Relaxed structures from a DFT study of F on O's site in a stack of amorphous HfO2 between W(110) electrodes with 6.2 more O per nm²

They can include metastable forms and reference structures, such as a clean host or a free molecule. Learned potentials proposed many of the starting structures, and made any amorphous part.

A periodic cell (FHf52O117W80), relaxed in r2SCAN:
250
Lattice="10.3903 0 0 -0.9665 10.9352 0 -1.0394 0.0606 28.8357" pbc="T T T"
W 0.125 2.056 0.043
W 7.893 2.592 0.009
W 5.171 3.39 0.001
W 7.133 10.841 0.03
W 2.525 4.071 0.067
W -0.099 4.833 0.343
W 3.271 10.607 2.144
W 1.581 0.339 2.192
W 9.33 1.017 2.233
W 6.658 1.697 2.223
W 4.006 2.381 2.173
W 6.449 4.418 2.21
W 3.783 5.109 2.22
W 8.823 6.524 2.233
W 6.193 7.161 2.168
W 3.543 7.873 2.175
W 0.871 8.549 2.157
W 8.599 9.216 2.173
W 5.952 9.895 2.158
W 1.367 3.039 2.255
W 9.078 3.728 2.283
W 1.136 5.836 2.281
W 5.453 0.693 4.42
W 4.988 6.169 4.426
W 7.406 8.212 4.437
W 4.732 8.908 4.404
W 2.074 9.583 4.441
W -0.578 10.257 4.445
W 2.797 1.363 4.456
W 0.144 2.046 4.497
W 7.877 2.732 4.471
W 5.216 3.425 4.451
W 2.565 4.103 4.455
W -0.109 4.78 4.472
W 7.63 5.466 4.462
W 2.334 6.852 4.453
W -0.347 7.527 4.459
W 7.158 10.936 4.453
W 3.556 7.886 6.637
W 5.969 9.883 6.638
W 9.363 1.002 6.734
W 6.688 1.709 6.653
W 4.009 2.398 6.674
W 1.362 3.076 6.737
W 6.445 4.424 6.693
W 3.801 5.11 6.676
W 1.081 5.802 6.653
W 6.209 7.168 6.659
W 0.866 8.58 6.654
W 8.609 9.201 6.713
W 3.292 10.593 6.691
W 1.61 0.328 6.773
W 9.102 3.77 6.763
W 8.857 6.478 6.759
W 2.264 6.871 8.595
W 5.54 0.705 8.721
W 2.59 4.17 8.85
W 5.013 6.146 8.824
W 7.163 10.921 8.847
W 7.98 2.691 8.884
W 5.344 3.313 8.943
W -0.231 7.411 8.906
W 7.393 8.129 8.945
W 4.831 8.773 8.891
W -0.481 10.143 8.923
W 3.064 1.467 9.041
W 0.365 2.075 9.022
W 2.128 9.668 8.998
W 7.575 5.444 9.054
W -0.012 4.688 9.212
O 3.31 5.886 10.116
O 5.438 10.38 10.174
O 7.984 9.653 10.254
O 0.662 0.63 10.433
O 3.623 3.218 10.376
O 8.342 4.072 10.409
O 5.81 4.89 10.364
O 8.352 1.323 10.526
O 7.935 6.89 10.545
O 3.43 8.711 10.493
O 3.169 0.17 10.811
O 0.396 3.255 10.753
O 0.123 6.266 10.779
Hf 1.796 7.568 11.358
Hf 6.885 2.772 11.526
Hf 4.13 4.88 11.778
O 0.045 8.562 11.843
Hf 3.93 10.409 11.785
Hf 7.032 10.543 11.915
Hf 0.555 10.528 11.979
O 6.314 0.941 12.146
Hf 9.11 7.124 12.206
Hf -0.02 2.333 12.473
O 5.494 9.191 12.484
O 9.913 0.123 12.564
O 2.594 6.155 12.558
O 2.39 9.171 12.701
O 5.604 3.666 12.771
O 1.804 1.501 12.907
O 8.362 2.519 12.892
O 7.956 8.771 12.93
O 5.184 6.127 13.132
O 3.177 3.846 13.29
O 0.095 6.427 13.613
O 4.233 0.358 13.65
O 0.097 3.949 13.722
O 7.885 6.345 13.728
Hf 6.223 7.773 13.759
Hf 1.752 5.152 14.143
O 0.355 9.862 14.135
O 7.822 0.068 14.225
Hf 3.248 2.035 14.261
O -0.316 1.385 14.594
Hf 5.454 4.687 14.634
Hf 8.798 10.139 14.559
Hf 2.304 9.751 14.674
Hf 8.118 2.131 14.895
O 7.345 4.014 14.885
Hf 9.215 5.384 14.945
O 4.59 8.663 14.899
O 4.796 2.84 15.412
O 7.258 8.794 15.371
O 2.026 3.177 15.524
O 3.539 5.499 15.48
O 5.884 6.544 15.732
O 2.409 0.631 15.754
O 2.252 8.059 15.845
Hf 5.661 10.198 15.826
O 0.828 5.512 15.951
O -0.973 7.5 16.106
O 6.841 1.264 16.234
O 9.362 3.054 16.242
Hf 0.677 1.746 16.323
O 3.671 10.557 16.261
Hf 4.053 7.373 16.581
O -1.451 10.833 16.551
O 8.259 5.45 16.801
Hf 7.474 7.346 16.939
Hf 2.654 4.4 17.243
Hf 0.757 7.34 17.181
Hf 5.379 2.271 17.332
O 5.907 8.959 17.433
O 0.659 9.469 17.506
O 4.749 4.244 17.672
O 2.717 6.371 17.731
Hf 2.271 10.719 17.717
O 0.922 3.221 17.79
O 3.48 1.862 18.025
Hf 9.263 4.111 18.014
O 7.222 3.117 18.099
F 1.051 0.868 18.389
O 0.094 5.676 18.378
O 3.612 8.879 18.442
Hf -1.195 9.984 18.504
O 5.682 0.562 18.632
O 6.314 6.612 18.586
O 8.45 8.122 18.654
O 7.354 10.863 18.929
Hf 6.141 4.667 19.201
O 1.071 7.751 19.248
O 2.378 4.357 19.33
Hf 5.606 9.738 19.398
O -0.81 2.535 19.479
O 8.152 5.036 19.51
Hf 7.705 1.819 19.698
O 2.102 10.747 19.713
Hf 1.394 2.624 19.799
O 5.642 2.784 19.931
Hf 1.11 5.832 20.095
Hf 2.545 8.618 20.204
Hf 7.78 6.917 20.317
Hf 4.581 1.133 20.414
O -0.701 10.045 20.397
O 6.41 8.458 20.803
O 4.086 9.875 20.888
O 6.85 0.521 20.952
O 3.035 2.328 20.999
O -0.614 6.703 21.017
O 0.64 4.067 21.145
O 6.248 5.463 21.068
O 2.728 6.669 21.056
O 7.84 2.808 21.565
O 0.762 1.528 21.659
O 1.638 9.22 21.921
Hf -0.007 10.362 22.165
Hf -0.669 3.014 22.37
O 4.828 1.141 22.466
O 7.657 7.012 22.536
Hf 6.897 1.334 22.904
O 3.965 8.148 22.874
Hf 5.972 8.175 22.929
Hf 3.389 10.101 22.916
Hf 2.387 2.343 23.002
Hf 6.921 4.97 22.981
Hf -0.673 6.844 23.039
O 9.025 4.852 23.07
Hf 3.189 6.233 23.066
O 2.593 0.291 23.245
O -0.993 8.949 23.213
O 8.909 1.275 23.29
O 5.635 10.161 23.341
O 2.933 4.255 23.453
O 5.293 6.156 23.493
O 1.287 6.76 23.513
O 6.291 3.203 23.623
O 0.575 2.686 23.964
O 0.727 0.137 24.92
O 3.564 10.222 24.934
O 2.987 2.106 25.005
O 6.085 8.194 25.005
O 6.716 1.189 25.09
O 7.16 5.356 25.119
O -0.94 7.057 25.097
O 3.265 6.401 25.225
O 1.027 9.006 25.198
Hf -0.821 1.426 25.251
Hf -1.047 9.185 25.337
O 7.761 10.464 25.294
Hf 2.722 0.068 25.414
O 8.627 3.202 25.425
O 0.892 5.002 25.576
Hf 6.447 3.149 25.733
Hf 2.741 4.074 25.683
O 4.769 4.348 25.676
Hf 5.718 10.16 25.674
Hf 1.355 7.049 25.754
Hf 5.386 6.351 25.858
Hf -1.27 5.106 26.224
O -0.049 1.066 27.319
O 7.257 4.135 27.332
O 0.017 6.675 27.306
O 2.812 0.206 27.399
O 5.253 2.344 27.445
O 4.736 7.681 27.367
O -0.647 9.167 27.393
O 4.572 10.446 27.429
O 2.451 3.009 27.456
O 2.098 8.277 27.455
O 6.983 9.666 27.484
O -0.316 3.814 27.638
W 1.724 1.356 28.746
W 6.462 8.033 28.734
W 3.721 8.844 28.732
W 4.451 0.658 28.772
W 6.652 5.445 28.814
W 4.121 6.084 28.801
W 1.457 6.764 28.832
W -1.261 7.533 28.773
W 1.075 9.55 28.755
W -1.638 10.37 28.753

A periodic cell (FHf52O117W80), relaxed in r2SCAN:
250
Lattice="10.3903 0 0 -0.9665 10.9352 0 -1.0394 0.0606 28.8357" pbc="T T T"
W 0.113 2.044 0.05
W 7.875 2.586 0.026
W 5.159 3.375 0.019
W 7.682 5.388 0
W 2.495 6.7 0
W 7.136 10.841 0.028
W 2.519 4.059 0.08
W -0.115 4.825 0.33
W 0.857 8.539 2.147
W 3.255 10.602 2.145
W 1.571 0.33 2.19
W 9.321 1.01 2.232
W 6.644 1.691 2.234
W 3.993 2.372 2.185
W 6.433 4.414 2.221
W 3.768 5.104 2.231
W 8.813 6.519 2.238
W 6.18 7.154 2.169
W 3.533 7.868 2.182
W 8.592 9.206 2.168
W 5.943 9.892 2.156
W 1.354 3.033 2.256
W 9.065 3.727 2.285
W 1.119 5.829 2.274
W 5.436 0.685 4.426
W 4.962 6.164 4.434
W 7.38 8.21 4.434
W 4.708 8.9 4.395
W 2.055 9.578 4.448
W -0.594 10.248 4.436
W 7.135 10.934 4.448
W 2.776 1.357 4.465
W 0.127 2.046 4.493
W 7.854 2.733 4.472
W 5.192 3.42 4.46
W 2.542 4.101 4.464
W -0.129 4.775 4.476
W 7.607 5.459 4.461
W 2.308 6.847 4.457
W -0.363 7.52 4.455
W 3.528 7.89 6.647
W 5.937 9.898 6.642
W 9.341 0.996 6.681
W 6.651 1.725 6.665
W 3.988 2.4 6.68
W 6.415 4.425 6.712
W 3.772 5.111 6.687
W 1.042 5.797 6.656
W 6.167 7.165 6.652
W 0.831 8.573 6.664
W 8.589 9.19 6.686
W 3.267 10.591 6.7
W 1.591 0.324 6.775
W 1.34 3.07 6.756
W 9.071 3.756 6.768
W 8.826 6.469 6.754
W 2.218 6.881 8.592
W 7.124 10.899 8.739
W 5.517 0.726 8.751
W 4.957 6.157 8.842
W 7.998 2.654 8.915
W 2.568 4.181 8.851
W -0.304 7.393 8.933
W 7.338 8.134 8.865
W 4.773 8.794 8.908
W -0.55 10.134 8.911
W 0.249 2.02 8.988
W 5.3 3.339 9.006
W 7.506 5.417 9.019
W 2.092 9.659 9.009
W 3.083 1.478 9.053
W -0.062 4.675 9.185
O 3.24 5.96 10.185
O 7.969 9.7 10.188
O 5.47 10.435 10.193
O 8.099 6.951 10.347
O 0.618 0.621 10.432
O 3.559 3.221 10.389
O 8.361 4.125 10.374
O 5.777 4.925 10.386
O 3.423 8.753 10.529
O 0.413 3.22 10.656
O 3.128 0.146 10.8
O 0.142 6.233 10.768
O 8.47 1.536 11.03
Hf 1.822 7.565 11.375
Hf 6.846 2.797 11.565
Hf 4.015 4.885 11.81
O 0.055 8.508 11.867
Hf 3.877 10.426 11.855
Hf 6.971 10.486 11.87
Hf 0.521 10.492 11.969
Hf 9.076 7.102 12.141
O 6.272 0.977 12.189
Hf -0.208 2.215 12.306
O 5.411 9.196 12.518
O 2.399 6.135 12.635
O 8.893 10.937 12.558
O 2.337 9.173 12.742
O 1.666 1.48 12.81
O 5.51 3.682 12.768
O 7.873 8.676 12.878
O 8.294 3.011 13.131
O 4.975 6.146 13.11
O 7.625 6.084 13.262
O 3.144 3.907 13.392
O 0.195 3.881 13.484
O 4.138 0.346 13.657
O -0.2 6.308 13.71
Hf 6.147 7.681 13.73
O 7.71 0.062 14.22
Hf 3.071 2 14.211
Hf 1.579 5.14 14.234
O 0.257 9.726 14.181
Hf 8.815 4.865 14.315
O -0.466 1.344 14.543
Hf 8.72 10.112 14.524
Hf 5.199 4.608 14.632
Hf 2.198 9.748 14.771
O 4.509 8.622 14.921
Hf 7.958 2.042 14.953
O 6.993 3.867 15.108
O 7.289 8.707 15.349
O 4.607 2.711 15.379
O 1.88 3.21 15.49
O 3.457 5.492 15.524
O 2.232 0.662 15.593
O 5.886 6.507 15.562
Hf 5.501 10.188 15.759
O 9.339 3.218 15.919
O 2.228 8.109 16.018
O 8.497 5.798 16.113
O 0.86 5.504 16.195
Hf 0.59 1.733 16.277
O 3.543 10.668 16.279
O 6.782 1.244 16.392
O -1.485 10.812 16.483
Hf 4.135 7.214 16.62
Hf 7.361 7.359 17.026
Hf 2.494 4.363 17.224
O -1.021 8.032 17.241
Hf 5.139 2.193 17.299
O 5.786 9.11 17.365
O 4.778 4.173 17.519
Hf -0.99 4.602 17.483
Hf 0.961 7.429 17.53
O 0.675 3.194 17.777
O 2.794 6.302 17.843
O 0.841 9.532 17.823
O 3.239 1.919 17.897
O 5.609 6.615 18.09
Hf 2.482 10.606 18.05
O 7.797 3.505 18.262
Hf -1.215 9.842 18.31
F 0.769 0.858 18.385
O 5.411 0.473 18.643
O 0.2 5.728 18.583
O 7.982 5.966 18.633
O 3.587 8.902 18.613
O 8.354 0.206 18.878
Hf 6.223 4.813 18.895
O 7.613 8.544 18.878
O 2.353 4.172 19.268
Hf 5.831 9.863 19.384
O 5.785 2.818 19.519
O 1.425 7.64 19.575
Hf 7.96 2.044 19.719
Hf 1.631 2.313 19.785
O 2.89 0.408 19.909
O -0.547 2.497 20.134
Hf 1.3 5.617 20.241
O -0.76 9.736 20.274
Hf 7.884 7.12 20.382
Hf 4.728 1.288 20.5
Hf 3.091 8.209 20.463
O 6.664 5.465 20.803
O 4.118 10.038 20.85
O 6.898 0.747 20.901
O 6.249 8.423 20.909
O -0.603 6.594 20.993
O 3.276 2.584 21.111
O 3.085 6.24 21.095
O 1.019 4.058 21.495
O 1.033 1.377 21.673
O 7.808 3.058 21.654
O 1.878 9.126 21.767
Hf 0.23 10.23 21.857
Hf -0.53 2.979 22.243
O 4.896 1.185 22.558
O 7.76 7.048 22.579
O 4.019 8.092 22.669
Hf 6.96 1.38 22.94
Hf 7.116 4.889 22.872
Hf 3.5 10.1 22.882
Hf 2.499 2.278 23.012
Hf -0.523 6.819 23.021
Hf 6.032 8.114 22.973
O -1.222 4.829 23.105
Hf 3.347 6.079 23.14
O -0.722 8.961 23.138
O 8.968 1.29 23.198
O 2.684 0.168 23.27
O 5.424 6.074 23.328
O 5.71 10.149 23.311
O 1.428 6.72 23.467
O 3.041 4.172 23.602
O 6.344 3.231 23.677
O 0.647 2.572 23.935
O 3.699 10.14 24.922
O 3.093 2.041 25.046
O 6.066 8.148 25.043
O 0.859 0.137 25.115
O 6.814 1.18 25.095
Hf -0.716 1.401 25.141
O 7.265 5.325 25.12
O -0.823 7.044 25.056
O 1.16 8.959 25.194
O 7.852 10.402 25.198
O 3.396 6.404 25.252
Hf -0.907 9.191 25.27
Hf 1.895 10.948 25.421
O 8.718 3.156 25.471
O 0.992 4.968 25.577
Hf 2.838 4.007 25.725
O 4.86 4.342 25.721
Hf 5.786 10.142 25.659
Hf 6.539 3.146 25.751
Hf 1.465 7.024 25.756
Hf 5.504 6.305 25.954
Hf -1.152 5.082 26.158
O 0.07 6.657 27.282
O 2.822 0.187 27.422
O -0.083 1.046 27.363
O 7.278 4.13 27.374
O 4.752 7.671 27.407
O -0.647 9.136 27.366
O 4.593 10.449 27.424
O 5.252 2.33 27.462
O 2.443 2.969 27.485
O 2.123 8.277 27.475
O 7.006 9.694 27.469
O -0.288 3.82 27.646
W -1.25 7.52 28.743
W 6.471 8.039 28.734
W 3.733 8.841 28.748
W -1.642 10.349 28.728
W 4.46 0.658 28.769
W 1.719 1.339 28.752
W 4.11 6.079 28.809
W 1.072 9.541 28.755

A periodic cell (Hf52O118W80), relaxed in r2SCAN:
250
Lattice="10.3903 0 0 -0.9665 10.9352 0 -1.0394 0.0606 28.8357" pbc="T T T"
W 7.861 2.576 0.034
W 5.149 3.373 0.026
W 7.676 5.384 0.011
W 2.491 6.696 0.009
W 7.128 10.835 0.029
W 0.106 2.041 0.06
W 2.512 4.057 0.085
W -0.124 4.82 0.333
W 1.567 0.323 2.195
W 9.316 1.001 2.237
W 6.638 1.683 2.24
W 3.988 2.366 2.19
W 6.428 4.407 2.229
W 3.762 5.097 2.239
W 8.807 6.515 2.245
W 6.176 7.148 2.177
W 3.528 7.862 2.188
W 0.852 8.533 2.152
W 8.586 9.199 2.175
W 5.937 9.884 2.16
W 3.25 10.595 2.15
W 1.348 3.026 2.263
W 9.06 3.72 2.29
W 1.112 5.821 2.279
W 5.431 0.676 4.431
W 4.958 6.155 4.441
W 7.375 8.202 4.441
W 4.703 8.891 4.402
W -0.598 10.239 4.441
W 2.771 1.348 4.472
W 0.122 2.037 4.5
W 7.849 2.725 4.479
W 5.186 3.411 4.467
W 2.536 4.092 4.473
W -0.133 4.767 4.483
W 7.603 5.451 4.467
W 2.302 6.839 4.464
W -0.366 7.51 4.463
W 2.051 9.567 4.455
W 7.13 10.926 4.454
W 5.932 9.888 6.647
W 9.337 0.985 6.687
W 6.648 1.714 6.671
W 3.982 2.388 6.688
W 6.413 4.415 6.719
W 3.769 5.098 6.696
W 1.039 5.786 6.67
W 6.162 7.154 6.658
W 3.524 7.875 6.656
W 0.826 8.56 6.674
W 8.586 9.179 6.691
W 3.261 10.579 6.706
W 1.586 0.312 6.781
W 1.336 3.056 6.768
W 9.067 3.745 6.774
W 8.824 6.458 6.761
W 2.219 6.864 8.602
W 7.126 10.892 8.745
W 5.512 0.715 8.755
W 7.994 2.642 8.927
W 2.571 4.163 8.865
W 4.957 6.144 8.854
W 7.335 8.126 8.862
W 4.771 8.784 8.912
W -0.553 10.122 8.918
W 0.239 2 9.004
W 5.303 3.33 9.003
W 7.51 5.405 9.019
W -0.316 7.378 8.951
W 2.095 9.638 9.004
W 3.077 1.452 9.062
W -0.064 4.657 9.194
O 3.243 5.933 10.197
O 7.974 9.691 10.179
O 5.468 10.426 10.189
O 8.15 6.95 10.318
O 0.655 0.599 10.435
O 3.567 3.193 10.384
O 8.369 4.119 10.373
O 5.779 4.901 10.388
O 3.422 8.735 10.525
O 0.421 3.199 10.659
O 3.139 0.108 10.806
O 0.158 6.21 10.768
O 8.471 1.522 11.018
Hf 1.842 7.53 11.393
Hf 6.846 2.793 11.587
Hf 4.013 4.851 11.845
O 0.077 8.501 11.848
Hf 3.881 10.401 11.884
Hf 6.976 10.474 11.874
Hf 0.544 10.485 12.018
O 6.257 0.97 12.182
Hf 9.089 7.093 12.15
Hf -0.196 2.205 12.339
O 5.416 9.18 12.506
O 8.909 10.923 12.544
O 2.406 6.1 12.648
O 2.363 9.119 12.749
O 1.677 1.467 12.849
O 5.511 3.667 12.781
O 7.875 8.66 12.823
O 8.298 2.998 13.118
O 4.976 6.117 13.118
O 7.636 6.067 13.247
O 3.133 3.857 13.402
O 0.193 3.878 13.494
O 4.123 0.307 13.683
O -0.189 6.313 13.713
Hf 6.155 7.658 13.731
O 7.712 0.044 14.18
O 0.289 9.763 14.179
Hf 3.073 1.979 14.276
Hf 8.823 4.865 14.332
Hf 1.594 5.12 14.274
O -0.467 1.336 14.527
Hf 8.724 10.104 14.519
Hf 5.198 4.62 14.68
Hf 2.239 9.644 14.791
Hf 7.971 2.03 14.939
O 4.503 8.596 14.892
O 7.005 3.857 15.103
O 7.33 8.655 15.273
O 4.619 2.704 15.392
O 1.857 3.172 15.505
O 3.444 5.442 15.538
O 5.879 6.509 15.567
Hf 5.456 10.192 15.708
O 2.267 0.631 15.756
O 9.32 3.21 15.927
O 2.243 8.007 15.989
O 8.506 5.812 16.108
O 0.84 5.474 16.205
O 6.763 1.233 16.35
Hf 0.534 1.742 16.348
O 3.498 10.533 16.287
O 8.817 10.803 16.447
Hf 4.182 7.246 16.731
Hf 7.412 7.406 17.014
Hf 2.543 4.312 17.237
O -0.992 8.071 17.225
Hf 5.261 2.277 17.326
O 5.887 9.13 17.262
O 4.899 4.256 17.467
Hf -0.973 4.627 17.49
Hf 0.98 7.402 17.521
Hf 3.091 0.09 17.809
O 3.264 2.204 17.796
O 0.631 3.243 17.795
O 0.923 9.467 17.8
O 2.822 6.261 17.856
O 5.718 6.626 18.086
O 0.966 0.837 18.227
O 7.795 3.503 18.238
Hf -1.141 9.92 18.29
O 5.224 0.494 18.549
O 0.193 5.763 18.604
O 8.041 5.98 18.662
O 4.007 8.602 18.694
O 8.305 0.242 18.834
Hf 6.284 4.854 18.904
O 7.624 8.576 18.862
O 2.311 4.164 19.286
Hf 5.754 9.791 19.315
O 5.788 2.821 19.479
O 1.483 7.652 19.548
Hf 7.95 2.027 19.698
Hf 1.549 2.271 19.725
O 2.867 0.481 19.835
O -0.563 2.501 20.144
Hf 1.32 5.629 20.238
O -0.787 9.732 20.281
Hf 4.691 1.288 20.448
Hf 7.913 7.187 20.372
Hf 3.135 8.203 20.437
O 6.674 5.518 20.82
O 4.087 10.069 20.817
O 6.846 0.794 20.888
O 6.272 8.47 20.917
O -0.585 6.662 21.006
O 3.25 2.589 21.092
O 3.104 6.24 21.108
O 0.966 4.157 21.56
O 1.017 1.393 21.668
O 7.798 3.1 21.66
O 1.871 9.18 21.738
Hf 0.211 10.235 21.853
Hf -0.535 3.006 22.239
O 4.854 1.206 22.548
O 7.762 7.075 22.599
O 4.019 8.113 22.653
Hf 7.112 4.92 22.85
Hf 6.921 1.423 22.909
Hf 3.475 10.122 22.855
Hf 2.512 2.283 22.974
Hf -0.522 6.826 23.02
Hf 6.03 8.15 22.959
O -1.241 4.853 23.148
Hf 3.341 6.099 23.137
O 8.933 1.312 23.193
O -0.724 8.976 23.158
O 2.654 0.18 23.284
O 5.695 10.179 23.305
O 5.419 6.103 23.371
O 1.434 6.758 23.497
O 3.035 4.185 23.598
O 6.322 3.27 23.676
O 0.64 2.569 23.931
O 3.685 10.154 24.91
O 3.095 2.054 25.043
O 6.053 8.176 25.044
O 0.844 0.151 25.147
O 6.788 1.209 25.088
Hf -0.727 1.415 25.1
O -0.82 7.056 25.07
O 7.257 5.335 25.156
O 1.15 8.977 25.218
O 7.838 10.416 25.196
O 3.388 6.414 25.266
Hf -0.918 9.205 25.27
Hf 1.888 10.967 25.413
O 8.712 3.162 25.483
O 0.98 4.973 25.573
Hf 5.767 10.171 25.634
Hf 6.532 3.169 25.742
Hf 2.828 4.002 25.702
O 4.843 4.354 25.745
Hf 1.458 7.039 25.749
Hf 5.495 6.328 25.922
Hf -1.138 5.084 26.133
O 0.07 6.648 27.293
O 2.815 0.185 27.427
O -0.076 1.034 27.399
O 7.263 4.114 27.401
O 4.749 7.658 27.418
O -0.651 9.128 27.382
O 4.586 10.443 27.424
O 5.238 2.323 27.476
O 2.439 2.976 27.489
O 2.122 8.27 27.484
O 7.004 9.695 27.474
O -0.294 3.826 27.649
W -1.252 7.516 28.747
W 6.47 8.041 28.738
W 3.731 8.84 28.749
W -1.656 10.342 28.731
W 4.45 0.655 28.767
W 1.711 1.335 28.756
W 4.105 6.081 28.827
W 1.072 9.539 28.757

A periodic cell (FHf52O117W80), relaxed in HSE06:
250
Lattice="10.3903 0 0 -0.9665 10.9352 0 -1.0394 0.0606 28.8357" pbc="T T T"
W 7.861 2.588 0.036
W 5.143 3.363 0.046
W 7.684 5.384 0.01
W 2.491 6.712 0.008
W 7.127 10.833 0.038
W 0.117 2.045 0.073
W 2.512 4.06 0.099
W -0.112 4.829 0.355
W 3.252 10.603 2.15
W 1.571 0.331 2.201
W 9.32 1.012 2.237
W 6.644 1.69 2.244
W 3.993 2.372 2.198
W 6.431 4.414 2.229
W 3.761 5.104 2.241
W 8.809 6.523 2.243
W 6.179 7.149 2.176
W 3.533 7.867 2.188
W 0.857 8.538 2.151
W 8.588 9.206 2.18
W 5.944 9.891 2.16
W 1.352 3.031 2.266
W 9.062 3.726 2.291
W 1.115 5.828 2.286
W 5.434 0.685 4.428
W 4.96 6.165 4.434
W 7.377 8.211 4.434
W 4.703 8.9 4.393
W -0.596 10.248 4.436
W 2.772 1.355 4.47
W 0.123 2.046 4.496
W 7.849 2.733 4.472
W 5.187 3.42 4.465
W 2.54 4.1 4.468
W -0.134 4.776 4.474
W 7.603 5.458 4.456
W 2.306 6.846 4.464
W -0.365 7.52 4.457
W 2.053 9.578 4.454
W 7.132 10.934 4.453
W 6.163 7.168 6.646
W 3.523 7.891 6.644
W 5.932 9.9 6.636
W 9.336 0.991 6.672
W 6.643 1.728 6.662
W 3.988 2.4 6.683
W 6.415 4.428 6.706
W 3.771 5.107 6.685
W 1.039 5.8 6.653
W 8.83 6.468 6.747
W 0.825 8.574 6.664
W 8.587 9.186 6.679
W 3.264 10.589 6.702
W 1.584 0.322 6.776
W 1.336 3.067 6.758
W 9.066 3.756 6.76
W 2.215 6.88 8.577
W 5.515 0.726 8.748
W 7.113 10.893 8.717
W 2.577 4.197 8.835
W 4.949 6.158 8.825
W 7.335 8.137 8.841
W 7.999 2.654 8.9
W -0.322 7.388 8.928
W 4.765 8.81 8.9
W -0.565 10.135 8.903
W 0.229 2.015 8.993
W 5.292 3.348 9.019
W 7.486 5.42 9.002
W 2.088 9.662 9.008
W 3.108 1.496 9.05
W -0.078 4.659 9.174
O 3.236 5.959 10.162
O 7.967 9.701 10.157
O 5.483 10.433 10.171
O 8.386 4.141 10.326
O 8.159 6.967 10.287
O 0.611 0.615 10.413
O 3.558 3.231 10.374
O 5.791 4.959 10.354
O 3.424 8.756 10.514
O 0.4 3.201 10.638
O 0.149 6.232 10.742
O 3.108 0.139 10.775
O 8.474 1.543 11.02
Hf 1.824 7.564 11.36
Hf 6.846 2.763 11.552
Hf 4.025 4.889 11.784
Hf 3.871 10.428 11.826
Hf 6.973 10.473 11.85
O 0.066 8.492 11.886
Hf 0.513 10.483 11.95
Hf 9.083 7.096 12.121
O 6.285 0.957 12.184
Hf -0.21 2.212 12.301
O 5.412 9.202 12.503
O 2.404 6.129 12.615
O 8.888 10.936 12.55
O 5.516 3.685 12.736
O 2.34 9.18 12.723
O 1.662 1.473 12.792
O 7.87 8.672 12.858
O 8.298 3.007 13.123
O 4.983 6.143 13.095
O 7.635 6.09 13.243
O 3.159 3.913 13.379
O 0.197 3.873 13.481
O 4.129 0.349 13.634
O -0.199 6.291 13.685
Hf 6.15 7.685 13.717
O 7.714 0.06 14.229
Hf 3.068 2.004 14.192
Hf 1.584 5.134 14.215
O 0.258 9.729 14.17
Hf 8.814 4.863 14.304
O -0.47 1.342 14.541
Hf 8.723 10.119 14.52
Hf 5.201 4.605 14.605
Hf 2.197 9.763 14.756
Hf 7.959 2.042 14.945
O 4.523 8.624 14.915
O 6.996 3.869 15.086
O 7.295 8.709 15.341
O 4.612 2.71 15.357
O 1.888 3.213 15.479
O 3.466 5.488 15.51
O 5.893 6.506 15.537
O 2.232 0.67 15.563
Hf 5.508 10.185 15.761
O 9.335 3.218 15.913
O 2.242 8.13 16.024
O 8.504 5.798 16.105
O 0.871 5.507 16.179
Hf 0.597 1.735 16.267
O 3.546 10.672 16.277
O 6.783 1.245 16.384
O -1.467 10.812 16.481
Hf 4.146 7.201 16.593
Hf 7.37 7.359 17.022
Hf 2.486 4.373 17.214
Hf 5.128 2.182 17.277
O -1.016 8.04 17.252
O 5.792 9.1 17.361
O 4.782 4.156 17.516
Hf -0.983 4.604 17.472
Hf 0.972 7.435 17.526
O 0.678 3.199 17.761
O 2.801 6.308 17.821
O 0.85 9.534 17.839
O 3.243 1.898 17.879
O 5.623 6.597 18.059
Hf 2.503 10.595 18.063
O 7.814 3.51 18.27
Hf -1.212 9.848 18.319
F 0.764 0.867 18.391
O 5.416 0.473 18.646
O 0.211 5.731 18.571
O 7.986 5.969 18.626
O 3.621 8.911 18.654
O 8.345 0.196 18.878
Hf 6.233 4.803 18.882
O 7.614 8.542 18.885
O 2.351 4.172 19.261
Hf 5.819 9.848 19.383
O 5.798 2.812 19.513
O 1.447 7.629 19.571
Hf 7.958 2.033 19.716
Hf 1.633 2.318 19.799
O 2.904 0.422 19.904
O -0.551 2.483 20.141
Hf 1.296 5.617 20.237
O -0.761 9.742 20.288
Hf 7.887 7.116 20.381
Hf 4.733 1.289 20.503
Hf 3.092 8.211 20.489
O 6.68 5.456 20.793
O 6.896 0.746 20.905
O 6.238 8.401 20.91
O 4.118 10.043 20.869
O -0.594 6.598 21.005
O 3.276 2.58 21.126
O 3.063 6.242 21.119
O 1.016 4.039 21.476
O 1.035 1.372 21.682
O 7.807 3.045 21.658
O 1.875 9.142 21.775
Hf 0.222 10.228 21.873
Hf -0.534 2.973 22.238
O 4.902 1.182 22.563
O 7.76 7.047 22.579
O 4.011 8.095 22.679
Hf 6.959 1.376 22.942
Hf 7.116 4.886 22.865
Hf 3.5 10.108 22.897
Hf 2.487 2.284 23.027
Hf -0.527 6.821 23.035
Hf 6.024 8.106 22.978
O -1.227 4.83 23.088
O 8.966 1.287 23.206
Hf 3.342 6.078 23.16
O -0.722 8.96 23.162
O 2.68 0.173 23.29
O 5.422 6.072 23.306
O 5.703 10.142 23.326
O 1.425 6.724 23.495
O 3.024 4.175 23.626
O 6.359 3.228 23.681
O 0.631 2.567 23.933
O 3.693 10.166 24.936
O 0.845 0.14 25.137
O 6.831 1.179 25.099
Hf -0.733 1.4 25.139
O 3.069 2.05 25.063
O 7.265 5.319 25.136
O -0.819 7.043 25.069
O 6.04 8.141 25.052
O 1.155 8.966 25.225
O 7.85 10.393 25.216
O 3.398 6.389 25.268
Hf -0.903 9.189 25.301
Hf 1.883 10.957 25.435
O 8.723 3.16 25.492
O 0.988 4.974 25.604
O 4.867 4.335 25.727
Hf 5.784 10.141 25.669
Hf 6.552 3.147 25.754
Hf 2.842 4.018 25.755
Hf 1.466 7.021 25.773
Hf 5.511 6.291 25.987
Hf -1.151 5.087 26.193
O 0.07 6.68 27.294
O 2.819 0.184 27.444
O -0.056 1.031 27.419
O 7.238 4.117 27.389
O 4.753 7.663 27.435
O -0.639 9.144 27.404
O 4.59 10.434 27.445
O 5.226 2.311 27.505
O 2.443 2.974 27.512
O 2.129 8.282 27.499
O 7.01 9.692 27.492
O -0.297 3.822 27.671
W 6.465 8.04 28.743
W -1.655 10.351 28.746
W 4.454 0.656 28.772
W 1.723 1.348 28.762
W 4.104 6.089 28.825
W -1.244 7.52 28.759
W 3.734 8.839 28.757
W 1.085 9.55 28.764
